Relaxed point defects in HgSnCu2Se4 (I-42m)

Each is one defect in a periodic cell, named by the atoms that it adds and removes. Nearby atoms may have rearranged, and its site needn't be the most stable one. Unless it was free, the lattice is the bulk crystal's, which may come from another functional.

Sn in place of one Hg atom (Cu12Hg5Se24Sn7, charge +2), loosely relaxed in r2SCAN:
48
Lattice="2.9324 -8.7971 -5.7397 2.9324 8.7971 -5.7397 8.7971 -2.9324 5.7397" pbc="T T T"
Cu 5.859 -2.895 -8.624
Cu 8.771 -0.011 -8.592
Cu 5.859 2.918 -8.613
Se 4.423 -4.425 -7.402
Se 4.446 1.417 -7.358
Se 7.266 -1.42 -7.336
Sn 5.911 -5.815 -5.83
Hg 2.939 -2.915 -5.734
Hg 8.783 -2.947 -5.729
Sn 5.851 0.004 -5.72
Sn 11.667 0.035 -5.685
Hg 2.928 2.912 -5.729
Hg 8.772 2.917 -5.73
Sn 5.908 5.795 -5.686
Se 4.41 -7.311 -4.162
Se 7.257 -4.46 -4.1
Se 13.167 -4.396 -4.145
Se 4.429 -1.428 -4.099
Se 10.281 -1.433 -4.094
Se 7.283 1.426 -4.103
Se 4.419 4.44 -4.092
Cu 8.783 -5.856 -2.881
Cu 5.876 -2.929 -2.875
Cu 11.728 -2.922 -2.862
Cu 2.928 0.003 -2.881
Cu 8.792 0.01 -2.873
Cu 5.863 2.932 -2.874
Se 7.374 -7.382 -1.655
Se 10.226 -4.372 -1.652
Se 4.351 -4.349 -1.655
Se 10.252 -10.25 -1.584
Se 1.493 -1.482 -1.585
Se 7.376 -1.511 -1.644
Se 4.371 1.484 -1.637
Se 10.243 1.504 -1.642
Se 7.368 4.356 -1.627
Sn 8.772 2.877 -0.06
Sn 8.811 -2.929 -0.04
Hg 5.889 -0.029 0.006
Sn 11.731 5.851 -0.007
Se 10.225 -7.363 1.641
Se 7.377 -4.35 1.586
Se 10.211 -1.522 1.623
Se 7.376 1.52 1.644
Se 4.361 -1.505 1.654
Cu 8.801 -0.008 2.85
Cu 8.797 -5.831 2.855
Cu 5.885 -2.946 2.859

Hg in place of one Cu atom (Cu23Hg13Se48Sn12, charge +1), relaxed in r2SCAN:
96
Lattice="-8.7971 -8.7971 -5.7397 8.7971 -8.7971 -5.7397 5.8647 -5.8647 11.4794" pbc="T T T"
Se 1.65 -16.258 -9.993
Hg 0.009 -14.667 -8.601
Se 1.593 -13.012 -7.223
Sn 5.859 -11.741 -5.751
Hg 3.019 -14.753 -5.656
Sn -0.021 -11.678 -5.701
Hg -2.942 -8.793 -5.733
Hg 2.916 -8.813 -5.745
Se 4.445 -19.014 -4.116
Se 1.403 -16.179 -4.095
Se -1.401 -13.158 -4.098
Se 4.457 -13.132 -4.088
Se -4.418 -10.336 -4.112
Se 1.419 -10.287 -4.079
Se 7.274 -10.325 -4.11
Se -1.42 -7.295 -4.116
Se 4.431 -7.283 -4.104
Cu 2.938 -17.597 -2.878
Cu 5.881 -14.663 -2.878
Cu -2.916 -11.742 -2.864
Cu 2.921 -11.73 -2.862
Cu 8.801 -11.731 -2.868
Cu 5.798 -8.856 -2.909
Cu -0.009 -8.787 -2.854
Cu -2.911 -5.866 -2.876
Cu 2.92 -5.862 -2.865
Cu 0.001 -14.665 -2.849
Cu -5.796 -8.856 -2.808
Se 4.356 -21.925 -1.651
Se 4.346 -16.067 -1.657
Se 1.51 -13.243 -1.628
Se 7.38 -13.24 -1.634
Se -1.508 -10.22 -1.627
Se 4.329 -10.238 -1.615
Se 10.223 -10.227 -1.629
Se -4.325 -7.375 -1.626
Se 1.507 -7.368 -1.626
Se -1.505 -4.35 -1.636
Se 4.338 -4.346 -1.631
Se 7.21 -7.51 -1.483
Hg 5.943 -17.521 -0.079
Sn 2.934 -14.664 -0.004
Sn 8.812 -14.647 -0.008
Hg 0.004 -11.734 0.001
Hg 5.863 -11.746 -0.004
Sn 8.815 -8.857 0.041
Sn -2.915 -8.808 0.007
Sn 2.918 -8.794 0.003
Hg -0.003 -5.863 -0.001
Sn 2.917 -2.931 0.008
Hg 5.771 -5.789 0.086
Se 4.22 -18.946 1.489
Se 1.48 -16.062 1.617
Se 7.383 -16.066 1.617
Se 4.36 -13.255 1.628
Se -1.516 -13.243 1.62
Se 10.22 -13.239 1.632
Se 1.517 -10.228 1.627
Se -1.504 -7.38 1.628
Se 1.505 -4.354 1.632
Se 7.356 -10.24 1.651
Se 4.327 -7.391 1.658
Cu 8.858 -17.529 2.815
Cu 2.873 -17.533 2.908
Cu 5.875 -14.66 2.871
Cu 11.748 -14.658 2.855
Cu -0.01 -14.649 2.87
Cu -2.922 -11.73 2.851
Cu 2.954 -11.733 2.856
Cu 8.794 -11.738 2.871
Cu 0.015 -8.802 2.862
Cu 5.861 -8.798 2.881
Cu 2.919 -5.86 2.882
Se 4.445 -16.166 4.1
Se 10.333 -16.144 4.113
Se 1.446 -13.154 4.08
Se 7.291 -13.157 4.115
Se -1.411 -10.319 4.088
Se 4.446 -10.315 4.11
Se 10.291 -10.3 4.086
Se 1.418 -7.288 4.113
Se 7.28 -7.285 4.11
Se 4.444 -4.443 4.105
Sn 11.673 -11.753 5.701
Sn 0.053 -11.713 5.7
Sn 5.863 -11.738 5.738
Hg 2.947 -8.788 5.726
Hg 8.782 -8.806 5.74
Sn 5.858 -5.865 5.736
Hg 2.951 -2.95 5.745
Se 1.432 -10.312 7.372
Se 7.28 -10.317 7.363
Se 4.449 -7.291 7.363
Cu 5.871 -8.802 8.6
Se 7.388 -7.389 9.823
Hg 5.77 -5.953 11.395

One Cu vacancy (Cu23Hg12Se48Sn12, charge -1), relaxed in r2SCAN:
95
Lattice="-8.7971 -8.7971 -5.7397 8.7971 -8.7971 -5.7397 5.8647 -5.8647 11.4794" pbc="T T T"
Hg 0.066 -17.529 -11.417
Se 1.482 -15.998 -9.801
Se 1.425 -19.003 -7.37
Se -1.331 -16.159 -7.422
Se -4.432 -13.155 -7.361
Se 1.33 -13.166 -7.417
Hg 2.845 -14.594 -5.8
Sn 0.021 -11.737 -5.755
Sn 5.861 -11.727 -5.727
Hg -2.931 -8.817 -5.746
Hg 2.94 -8.799 -5.725
Se 4.436 -19.02 -4.108
Se 1.418 -16.187 -4.125
Se 4.43 -13.169 -4.125
Se -1.422 -13.149 -4.132
Se -4.453 -10.319 -4.11
Se 1.407 -10.305 -4.105
Se 7.28 -10.3 -4.108
Se -1.437 -7.277 -4.106
Se 4.454 -7.296 -4.113
Cu 2.932 -17.591 -2.864
Cu 0.006 -14.662 -2.885
Cu 5.859 -14.658 -2.864
Cu -2.923 -11.732 -2.875
Cu 2.934 -11.734 -2.876
Cu 8.803 -11.722 -2.872
Cu -5.897 -8.764 -2.943
Cu -0.01 -8.789 -2.864
Cu -2.955 -5.857 -2.857
Cu 2.949 -5.87 -2.873
Cu 5.897 -8.775 -2.803
Se -1.508 -16.077 -1.632
Se 4.365 -16.09 -1.613
Se -4.349 -13.24 -1.629
Se 1.509 -13.243 -1.629
Se 7.378 -13.236 -1.634
Se -1.518 -10.213 -1.623
Se 4.348 -10.219 -1.63
Se -4.379 -7.375 -1.63
Se 1.515 -7.376 -1.626
Se -1.517 -4.352 -1.621
Hg 5.945 -5.946 -0.064
Sn 2.94 -20.501 0.02
Sn 2.924 -14.674 -0.001
Sn 8.781 -14.673 0
Hg -0.013 -11.737 0
Hg 5.86 -11.735 -0.001
Hg 11.708 -11.728 -0.005
Sn -2.957 -8.791 -0.002
Sn 2.934 -8.803 0.003
Sn 8.767 -8.79 -0.017
Hg -0.01 -5.875 0.005
Sn 2.934 -2.94 -0.009
Hg 5.791 -17.674 0.063
Se 1.505 -16.083 1.635
Se 7.376 -16.104 1.626
Se 4.347 -13.251 1.622
Se 10.208 -13.251 1.63
Se -1.527 -13.238 1.64
Se 1.505 -10.216 1.63
Se 7.376 -10.226 1.625
Se -1.525 -7.382 1.633
Se 4.359 -7.367 1.612
Se 1.51 -4.355 1.623
Se 4.361 -19.187 1.684
Cu 2.956 -17.629 2.824
Cu 8.764 -17.626 2.936
Cu -0.004 -14.658 2.881
Cu 5.875 -14.671 2.864
Cu 11.725 -14.66 2.88
Cu -2.947 -11.723 2.893
Cu 2.935 -11.729 2.867
Cu 8.801 -11.732 2.872
Cu -0.009 -8.794 2.881
Cu 5.867 -8.793 2.864
Cu 2.941 -5.863 2.864
Se 4.442 -16.177 4.111
Se 10.307 -16.18 4.112
Se 7.284 -13.152 4.114
Se 13.139 -13.152 4.132
Se 1.424 -13.143 4.117
Se -1.419 -10.306 4.129
Se 4.447 -10.306 4.11
Se 10.305 -10.31 4.112
Se 1.425 -7.28 4.107
Sn 5.859 -11.735 5.743
Hg 8.793 -8.803 5.737
Sn 5.866 -5.868 5.741
Sn -0.019 -11.759 5.758
Hg 2.916 -8.812 5.752
Se 1.401 -10.305 7.369
Se 7.28 -10.314 7.375
Se 4.438 -7.283 7.37
Cu 5.859 -8.795 8.616
Se 7.361 -7.369 9.867

Cu in place of one Hg atom (Cu25Hg11Se48Sn12, charge -1), relaxed in r2SCAN:
96
Lattice="-8.7971 -8.7971 -5.7397 8.7971 -8.7971 -5.7397 5.8647 -5.8647 11.4794" pbc="T T T"
Cu -0.003 -17.588 -11.476
Se 1.372 -16.21 -9.991
Cu 0.024 -14.71 -8.667
Se 1.417 -19.008 -7.38
Se 1.42 -13.168 -7.397
Se -4.472 -13.113 -7.361
Sn -5.926 -11.665 -5.76
Sn 0.007 -11.744 -5.757
Hg 2.922 -20.508 -5.746
Sn 0.003 -17.59 -5.747
Hg 2.958 -14.637 -5.747
Sn 5.927 -11.661 -5.731
Se 7.417 -10.169 -4.258
Se 4.458 -19.043 -4.094
Se 1.436 -16.174 -4.12
Se -1.418 -13.154 -4.122
Se 4.487 -13.124 -4.134
Se -4.458 -10.308 -4.112
Se 1.429 -10.322 -4.127
Se -1.415 -7.283 -4.116
Se 4.458 -7.282 -4.112
Cu 2.951 -17.603 -2.874
Cu 0.011 -14.665 -2.875
Cu 5.874 -14.657 -2.868
Cu -2.928 -11.728 -2.877
Cu 2.955 -11.737 -2.879
Cu 8.767 -11.675 -2.943
Cu -5.919 -8.755 -2.936
Cu 0.016 -8.802 -2.88
Cu 5.92 -8.83 -2.929
Cu -2.935 -5.868 -2.862
Cu 2.946 -5.86 -2.875
Se 7.389 -13.208 -1.652
Se 4.382 -10.212 -1.654
Se 1.544 -19.127 -1.62
Se -1.498 -16.084 -1.623
Se 4.353 -16.071 -1.621
Se -4.348 -13.238 -1.633
Se 1.52 -13.234 -1.631
Se -1.509 -10.209 -1.634
Se -4.375 -7.386 -1.649
Se 1.52 -7.374 -1.635
Se 7.373 -7.372 -1.631
Se -1.515 -4.338 -1.637
Se 4.491 -22.075 -1.487
Sn 2.991 -20.582 -0.02
Hg 5.866 -17.605 0.004
Sn 2.919 -14.665 0.014
Sn 8.803 -14.628 -0.004
Hg -0.018 -11.741 0.008
Hg 5.864 -11.732 -0.006
Sn -2.952 -8.803 -0.003
Sn 2.949 -8.803 -0.016
Hg 5.849 -5.857 -0.023
Hg -0.003 -5.846 -0.009
Se 4.348 -19.11 1.627
Se 7.389 -16.07 1.618
Se -1.516 -13.249 1.639
Se 4.347 -13.234 1.633
Se 10.249 -13.246 1.645
Se 1.515 -10.209 1.62
Se 7.384 -10.214 1.628
Se -1.519 -7.379 1.618
Se 4.349 -7.374 1.626
Se 1.514 -4.347 1.619
Se 1.489 -16.075 1.65
Cu 2.933 -17.594 2.868
Cu 8.808 -17.599 2.864
Cu -0.055 -14.706 2.939
Cu 5.877 -14.659 2.869
Cu 11.799 -14.615 2.919
Cu -2.959 -11.781 2.933
Cu 2.92 -11.721 2.882
Cu 8.815 -11.733 2.866
Cu -0.004 -8.797 2.873
Cu 5.864 -8.794 2.875
Cu 2.927 -5.86 2.871
Se 4.45 -16.171 4.108
Se 10.327 -16.17 4.093
Se 1.407 -13.148 4.112
Se 7.292 -13.138 4.121
Se -1.419 -10.316 4.113
Se 4.444 -10.305 4.119
Se 1.415 -7.277 4.113
Hg 2.917 -14.662 5.736
Hg 8.83 -14.669 5.733
Hg 8.822 -8.821 5.737
Sn 5.866 -5.866 5.74
Sn -0.063 -11.79 5.76
Sn 5.879 -11.711 5.755
Hg 2.908 -8.806 5.761
Se 1.392 -10.348 7.362
Se 7.281 -10.278 7.395
Se 4.442 -7.286 7.362
Cu 5.897 -8.731 8.665
Se 7.234 -7.237 9.994
